Relaxed structures from a DFT study of H2 adsorbed on Mo(110) precovered with 7.1 F per nm²

They can include metastable forms and reference structures, such as a clean host or a free molecule. Learned potentials proposed many of the starting structures, and made any amorphous part.

A slab (F8H2Mo64), relaxed in rev-vdW-DF2 with the first 32 atoms held:
74
Lattice="10.9074 0 0 -3.6358 10.2836 0 0 0 22.5" pbc="T T F"
Mo 0 0 6
Mo 2.727 0 6
Mo 5.454 0 6
Mo 8.181 0 6
Mo -0.909 2.571 6
Mo 1.818 2.571 6
Mo 4.545 2.571 6
Mo 7.272 2.571 6
Mo -1.818 5.142 6
Mo 0.909 5.142 6
Mo 3.636 5.142 6
Mo 6.363 5.142 6
Mo -2.727 7.713 6
Mo 0 7.713 6
Mo 2.727 7.713 6
Mo 5.454 7.713 6
Mo 0.909 1.285 8.226
Mo 3.636 1.285 8.226
Mo 6.363 1.285 8.226
Mo 9.089 1.285 8.226
Mo 0 3.856 8.226
Mo 2.727 3.856 8.226
Mo 5.454 3.856 8.226
Mo 8.181 3.856 8.226
Mo -0.909 6.427 8.226
Mo 1.818 6.427 8.226
Mo 4.545 6.427 8.226
Mo 7.272 6.427 8.226
Mo -1.818 8.998 8.226
Mo 0.909 8.998 8.226
Mo 3.636 8.998 8.226
Mo 6.363 8.998 8.226
Mo 5.452 0.005 10.469
Mo 8.187 0 10.468
Mo 10.902 0 10.468
Mo -0.903 2.571 10.468
Mo 1.812 2.571 10.469
Mo 4.547 2.566 10.469
Mo 7.27 2.576 10.468
Mo -1.82 5.148 10.469
Mo 0.914 5.142 10.469
Mo 3.63 5.142 10.469
Mo 6.365 5.136 10.468
Mo -2.725 7.707 10.468
Mo -0.002 7.718 10.468
Mo 2.733 7.713 10.468
Mo 5.448 7.713 10.468
Mo -0.907 10.278 10.469
Mo 9.052 1.454 12.65
Mo 5.282 3.834 12.649
Mo 8.352 3.877 12.65
Mo 4.582 6.259 12.649
Mo 7.101 6.406 12.648
Mo 1.78 6.596 12.65
Mo 6.4 8.831 12.647
Mo -1.989 8.977 12.65
Mo 1.081 9.019 12.65
Mo 3.599 9.166 12.65
Mo 0.947 1.116 12.65
Mo 3.464 1.265 12.65
Mo 6.535 1.306 12.65
Mo 2.764 3.687 12.65
Mo -0.038 4.025 12.65
Mo -0.738 6.448 12.65
F 4.093 0.001 14.223
F 10.452 1.284 14.223
F 5.91 2.573 14.223
F 1.363 3.856 14.223
F 7.722 5.139 14.223
F 3.181 6.427 14.223
F -1.366 7.712 14.223
F 4.999 8.994 14.224
H 5.557 6.947 16.143
H 6.066 6.394 16.187

A slab (F8H2Mo64), relaxed in rev-vdW-DF2 with the first 32 atoms held:
74
Lattice="10.9074 0 0 -3.6358 10.2836 0 0 0 22.5" pbc="T T F"
Mo 0 0 6
Mo 2.727 0 6
Mo 5.454 0 6
Mo 8.181 0 6
Mo -0.909 2.571 6
Mo 1.818 2.571 6
Mo 4.545 2.571 6
Mo 7.272 2.571 6
Mo -1.818 5.142 6
Mo 0.909 5.142 6
Mo 3.636 5.142 6
Mo 6.363 5.142 6
Mo -2.727 7.713 6
Mo 0 7.713 6
Mo 2.727 7.713 6
Mo 5.454 7.713 6
Mo 0.909 1.285 8.226
Mo 3.636 1.285 8.226
Mo 6.363 1.285 8.226
Mo 9.089 1.285 8.226
Mo 0 3.856 8.226
Mo 2.727 3.856 8.226
Mo 5.454 3.856 8.226
Mo 8.181 3.856 8.226
Mo -0.909 6.427 8.226
Mo 1.818 6.427 8.226
Mo 4.545 6.427 8.226
Mo 7.272 6.427 8.226
Mo -1.818 8.998 8.226
Mo 0.909 8.998 8.226
Mo 3.636 8.998 8.226
Mo 6.363 8.998 8.226
Mo -0.897 2.59 10.422
Mo -2.723 7.72 10.448
Mo 5.452 7.707 10.443
Mo 2.72 0.007 10.474
Mo 1.815 2.577 10.475
Mo 4.553 2.563 10.504
Mo 7.269 2.566 10.495
Mo -1.808 5.139 10.451
Mo 0.901 5.148 10.466
Mo 3.654 5.124 10.469
Mo 6.373 5.128 10.471
Mo 0.003 7.709 10.468
Mo 2.718 7.72 10.468
Mo -3.627 10.276 10.479
Mo 1.828 10.272 10.474
Mo 4.538 10.273 10.471
Mo 9.236 1.279 12.614
Mo 8.163 3.74 12.581
Mo 2.687 4.003 12.625
Mo 7.288 6.331 12.579
Mo -1.106 6.395 12.649
Mo 4.488 6.536 12.603
Mo 6.353 9.036 12.645
Mo 3.691 1.116 12.663
Mo 6.238 1.25 12.706
Mo 0.88 1.459 12.663
Mo 0.085 3.847 12.663
Mo 5.431 3.776 12.718
Mo 1.984 6.43 12.654
Mo -1.777 8.823 12.663
Mo 0.74 8.996 12.656
Mo 3.826 9.006 12.655
F 5.788 5.756 14.085
F 2.252 1.237 14.227
F 6.78 3.038 14.199
F 3.942 3.601 14.246
F -0.444 5.173 14.241
F 1.342 7.696 14.214
F -3.145 9.098 14.243
F 3.105 10.163 14.255
H 9.107 0.971 14.521
H 8.913 1.785 14.457

A slab (F8H2Mo64), relaxed in rev-vdW-DF2 with the first 32 atoms held:
74
Lattice="10.9074 0 0 -3.6358 10.2836 0 0 0 22.5" pbc="T T F"
Mo 0 0 6
Mo 2.727 0 6
Mo 5.454 0 6
Mo 8.181 0 6
Mo -0.909 2.571 6
Mo 1.818 2.571 6
Mo 4.545 2.571 6
Mo 7.272 2.571 6
Mo -1.818 5.142 6
Mo 0.909 5.142 6
Mo 3.636 5.142 6
Mo 6.363 5.142 6
Mo -2.727 7.713 6
Mo 0 7.713 6
Mo 2.727 7.713 6
Mo 5.454 7.713 6
Mo 0.909 1.285 8.226
Mo 3.636 1.285 8.226
Mo 6.363 1.285 8.226
Mo 9.089 1.285 8.226
Mo 0 3.856 8.226
Mo 2.727 3.856 8.226
Mo 5.454 3.856 8.226
Mo 8.181 3.856 8.226
Mo -0.909 6.427 8.226
Mo 1.818 6.427 8.226
Mo 4.545 6.427 8.226
Mo 7.272 6.427 8.226
Mo -1.818 8.998 8.226
Mo 0.909 8.998 8.226
Mo 3.636 8.998 8.226
Mo 6.363 8.998 8.226
Mo 1.824 2.577 10.449
Mo 7.286 2.589 10.422
Mo -0.914 10.28 10.443
Mo 10.892 0.005 10.471
Mo 4.535 2.576 10.48
Mo 9.993 2.58 10.451
Mo -1.809 5.136 10.467
Mo 0.904 5.144 10.468
Mo 3.645 5.138 10.474
Mo 6.37 5.141 10.475
Mo 0.009 7.706 10.468
Mo 2.712 7.718 10.474
Mo 5.443 7.717 10.504
Mo 8.157 7.724 10.469
Mo 1.81 10.274 10.471
Mo 4.541 10.279 10.495
Mo 8.986 1.23 12.58
Mo 0.811 1.27 12.58
Mo 3.676 1.29 12.645
Mo 6.308 1.422 12.615
Mo 0.036 3.66 12.649
Mo 7.423 6.439 12.625
Mo -1.698 8.981 12.603
Mo 2.549 3.837 12.662
Mo 5.627 3.887 12.663
Mo 8.144 3.932 12.663
Mo 1.872 6.267 12.657
Mo 4.367 6.423 12.661
Mo -0.963 6.586 12.655
Mo 3.645 8.872 12.705
Mo 6.294 8.949 12.719
Mo 0.854 9.18 12.654
F -2.867 9.946 14.085
F 3.267 2.642 14.242
F -1.336 3.884 14.241
F 4.963 5.109 14.226
F 0.447 6.404 14.214
F 6.631 7.491 14.248
F 5.147 9.972 14.2
F 2.184 8.882 14.254
H 6.069 1.203 14.524
H 6.902 1.293 14.455

A slab (F8H2Mo64), relaxed in rev-vdW-DF2 with the first 32 atoms held:
74
Lattice="10.9074 0 0 -3.6358 10.2836 0 0 0 22.5" pbc="T T F"
Mo 0 0 6
Mo 2.727 0 6
Mo 5.454 0 6
Mo 8.181 0 6
Mo -0.909 2.571 6
Mo 1.818 2.571 6
Mo 4.545 2.571 6
Mo 7.272 2.571 6
Mo -1.818 5.142 6
Mo 0.909 5.142 6
Mo 3.636 5.142 6
Mo 6.363 5.142 6
Mo -2.727 7.713 6
Mo 0 7.713 6
Mo 2.727 7.713 6
Mo 5.454 7.713 6
Mo 0.909 1.285 8.226
Mo 3.636 1.285 8.226
Mo 6.363 1.285 8.226
Mo 9.089 1.285 8.226
Mo 0 3.856 8.226
Mo 2.727 3.856 8.226
Mo 5.454 3.856 8.226
Mo 8.181 3.856 8.226
Mo -0.909 6.427 8.226
Mo 1.818 6.427 8.226
Mo 4.545 6.427 8.226
Mo 7.272 6.427 8.226
Mo -1.818 8.998 8.226
Mo 0.909 8.998 8.226
Mo 3.636 8.998 8.226
Mo 6.363 8.998 8.226
Mo 1.804 2.569 10.444
Mo 7.24 2.555 10.424
Mo -1.808 5.147 10.447
Mo 0.916 5.146 10.443
Mo 5.446 0 10.469
Mo 8.172 0.008 10.48
Mo 10.899 0.015 10.47
Mo 4.541 2.568 10.465
Mo 9.993 2.571 10.482
Mo 3.649 5.141 10.495
Mo 6.357 5.14 10.482
Mo -2.721 7.711 10.47
Mo -0.003 7.717 10.467
Mo 2.76 7.702 10.49
Mo 5.462 7.73 10.474
Mo -0.909 10.278 10.473
Mo 1.065 1.288 12.647
Mo 3.591 1.475 12.648
Mo -0.096 3.832 12.626
Mo 2.759 3.847 12.58
Mo 8.142 3.781 12.594
Mo -0.842 6.247 12.641
Mo 1.66 6.417 12.642
Mo 7.265 6.58 12.641
Mo 0.965 8.847 12.649
Mo 6.508 9.033 12.629
Mo 6.4 1.196 12.652
Mo 8.902 1.26 12.673
Mo 5.505 3.949 12.651
Mo 3.474 8.984 12.658
Mo -1.87 9.171 12.67
Mo 4.741 6.485 12.753
F 4.99 1.358 14.232
F 0.252 2.443 14.212
F 2.432 5.218 14.178
F -2.189 6.611 14.211
F -0.428 9.081 14.215
F 5.857 10.261 14.23
F 4.115 7.812 14.274
H 7.606 3.997 14.418
F 5.101 5.061 14.354
H 8.457 3.894 14.477

A slab (F8H2Mo64), relaxed in rev-vdW-DF2 with the first 32 atoms held:
74
Lattice="10.9074 0 0 -3.6358 10.2836 0 0 0 22.5" pbc="T T F"
Mo 0 0 6
Mo 2.727 0 6
Mo 5.454 0 6
Mo 8.181 0 6
Mo -0.909 2.571 6
Mo 1.818 2.571 6
Mo 4.545 2.571 6
Mo 7.272 2.571 6
Mo -1.818 5.142 6
Mo 0.909 5.142 6
Mo 3.636 5.142 6
Mo 6.363 5.142 6
Mo -2.727 7.713 6
Mo 0 7.713 6
Mo 2.727 7.713 6
Mo 5.454 7.713 6
Mo 0.909 1.285 8.226
Mo 3.636 1.285 8.226
Mo 6.363 1.285 8.226
Mo 9.089 1.285 8.226
Mo 0 3.856 8.226
Mo 2.727 3.856 8.226
Mo 5.454 3.856 8.226
Mo 8.181 3.856 8.226
Mo -0.909 6.427 8.226
Mo 1.818 6.427 8.226
Mo 4.545 6.427 8.226
Mo 7.272 6.427 8.226
Mo -1.818 8.998 8.226
Mo 0.909 8.998 8.226
Mo 3.636 8.998 8.226
Mo 6.363 8.998 8.226
Mo 10.903 0.006 10.465
Mo -0.907 2.565 10.466
Mo 1.816 2.575 10.467
Mo 4.552 2.568 10.463
Mo 7.269 2.576 10.46
Mo 0.912 5.134 10.469
Mo 3.633 5.143 10.465
Mo 6.368 5.143 10.46
Mo 9.088 5.143 10.469
Mo -2.724 7.715 10.468
Mo -0.005 7.715 10.47
Mo 2.729 7.703 10.473
Mo 5.433 7.73 10.479
Mo -0.905 10.282 10.467
Mo 1.822 10.274 10.483
Mo 4.545 10.277 10.483
Mo 6.395 1.182 12.599
Mo 1.076 1.306 12.646
Mo 8.931 1.27 12.642
Mo 8.225 3.692 12.646
Mo 2.902 3.864 12.644
Mo -0.866 6.259 12.649
Mo 4.714 6.432 12.633
Mo 7.236 6.598 12.646
Mo 0.942 8.824 12.641
Mo 6.523 9.02 12.643
Mo 3.604 1.449 12.654
Mo -0.175 3.836 12.659
Mo 5.423 4.024 12.655
Mo 1.646 6.392 12.655
Mo -1.862 9.174 12.656
Mo 3.447 8.965 12.784
F 5.013 1.264 14.218
F 0.449 2.562 14.227
F 6.827 3.881 14.226
F 2.253 5.106 14.221
F -2.264 6.456 14.22
F -0.45 9.013 14.222
F 5.864 10.261 14.231
F 4.098 7.529 14.269
H 2.702 9.386 14.878
H 3.331 9.853 14.876

A slab (F8H2Mo64), relaxed in rev-vdW-DF2 with the first 32 atoms held:
74
Lattice="10.9074 0 0 -3.6358 10.2836 0 0 0 22.5" pbc="T T F"
Mo 0 0 6
Mo 2.727 0 6
Mo 5.454 0 6
Mo 8.181 0 6
Mo -0.909 2.571 6
Mo 1.818 2.571 6
Mo 4.545 2.571 6
Mo 7.272 2.571 6
Mo -1.818 5.142 6
Mo 0.909 5.142 6
Mo 3.636 5.142 6
Mo 6.363 5.142 6
Mo -2.727 7.713 6
Mo 0 7.713 6
Mo 2.727 7.713 6
Mo 5.454 7.713 6
Mo 0.909 1.285 8.226
Mo 3.636 1.285 8.226
Mo 6.363 1.285 8.226
Mo 9.089 1.285 8.226
Mo 0 3.856 8.226
Mo 2.727 3.856 8.226
Mo 5.454 3.856 8.226
Mo 8.181 3.856 8.226
Mo -0.909 6.427 8.226
Mo 1.818 6.427 8.226
Mo 4.545 6.427 8.226
Mo 7.272 6.427 8.226
Mo -1.818 8.998 8.226
Mo 0.909 8.998 8.226
Mo 3.636 8.998 8.226
Mo 6.363 8.998 8.226
Mo 2.726 0.006 10.47
Mo 5.462 0 10.47
Mo 8.174 -0.001 10.471
Mo 1.821 2.564 10.47
Mo 4.544 2.578 10.47
Mo 7.28 2.571 10.47
Mo 9.992 2.571 10.471
Mo -1.81 5.143 10.47
Mo 0.902 5.142 10.471
Mo 3.639 5.135 10.471
Mo 6.362 5.149 10.47
Mo -2.727 7.719 10.47
Mo 0.008 7.713 10.469
Mo 2.72 7.712 10.471
Mo 5.457 7.706 10.471
Mo -3.633 10.276 10.47
Mo 9.129 1.11 12.657
Mo 0.733 1.265 12.655
Mo 3.812 1.306 12.652
Mo 6.324 1.456 12.654
Mo 0.039 3.684 12.655
Mo 2.553 3.834 12.654
Mo 5.629 3.876 12.651
Mo 8.143 4.029 12.654
Mo 1.858 6.255 12.654
Mo 4.37 6.404 12.655
Mo 7.448 6.446 12.653
Mo -0.946 6.6 12.654
Mo 3.674 8.825 12.654
Mo -1.643 9.017 12.652
Mo 6.186 8.975 12.657
Mo 0.87 9.168 12.653
F 1.37 0.01 14.221
F 7.722 1.272 14.223
F 3.184 2.575 14.221
F 9.542 3.845 14.222
F 5.007 5.148 14.221
F 0.453 6.417 14.222
F 6.824 7.717 14.222
F 2.27 8.989 14.222
H 9.833 0.952 16.449
H -0.361 1.184 16.396

A slab (F8Mo64), relaxed in rev-vdW-DF2 with the first 32 atoms held:
72
Lattice="10.9074 0 0 -3.6358 10.2836 0 0 0 22.5" pbc="T T F"
Mo 0 0 6
Mo 2.727 0 6
Mo 5.454 0 6
Mo 8.181 0 6
Mo -0.909 2.571 6
Mo 1.818 2.571 6
Mo 4.545 2.571 6
Mo 7.272 2.571 6
Mo -1.818 5.142 6
Mo 0.909 5.142 6
Mo 3.636 5.142 6
Mo 6.363 5.142 6
Mo -2.727 7.713 6
Mo 0 7.713 6
Mo 2.727 7.713 6
Mo 5.454 7.713 6
Mo 0.909 1.285 8.226
Mo 3.636 1.285 8.226
Mo 6.363 1.285 8.226
Mo 9.089 1.285 8.226
Mo 0 3.856 8.226
Mo 2.727 3.856 8.226
Mo 5.454 3.856 8.226
Mo 8.181 3.856 8.226
Mo -0.909 6.427 8.226
Mo 1.818 6.427 8.226
Mo 4.545 6.427 8.226
Mo 7.272 6.427 8.226
Mo -1.818 8.998 8.226
Mo 0.909 8.998 8.226
Mo 3.636 8.998 8.226
Mo 6.363 8.998 8.226
Mo 1.804 2.565 10.441
Mo 7.255 2.57 10.447
Mo -1.813 5.143 10.448
Mo 0.913 5.144 10.443
Mo 5.449 0.003 10.468
Mo 8.173 0.006 10.487
Mo 10.897 0.013 10.47
Mo 4.548 2.572 10.468
Mo 9.998 2.563 10.472
Mo 3.649 5.143 10.498
Mo 6.35 5.154 10.469
Mo -2.721 7.709 10.471
Mo -0.004 7.718 10.467
Mo 2.757 7.699 10.487
Mo 5.46 7.732 10.476
Mo -0.909 10.277 10.47
Mo 8.144 3.781 12.534
Mo 1.068 1.288 12.647
Mo 3.592 1.471 12.645
Mo -0.112 3.822 12.624
Mo 2.756 3.841 12.567
Mo 5.535 3.945 12.648
Mo -0.846 6.231 12.644
Mo 1.657 6.414 12.638
Mo 7.256 6.566 12.643
Mo 0.962 8.845 12.645
Mo 6.517 9.024 12.636
Mo 6.399 1.195 12.667
Mo 8.906 1.276 12.677
Mo 3.471 8.991 12.657
Mo -1.871 9.169 12.668
Mo 4.739 6.475 12.751
F 4.977 1.344 14.234
F 0.299 2.462 14.217
F 2.46 5.231 14.162
F -2.226 6.479 14.217
F -0.44 9.04 14.214
F 5.874 10.269 14.226
F 5.116 5.053 14.349
F 4.115 7.811 14.266
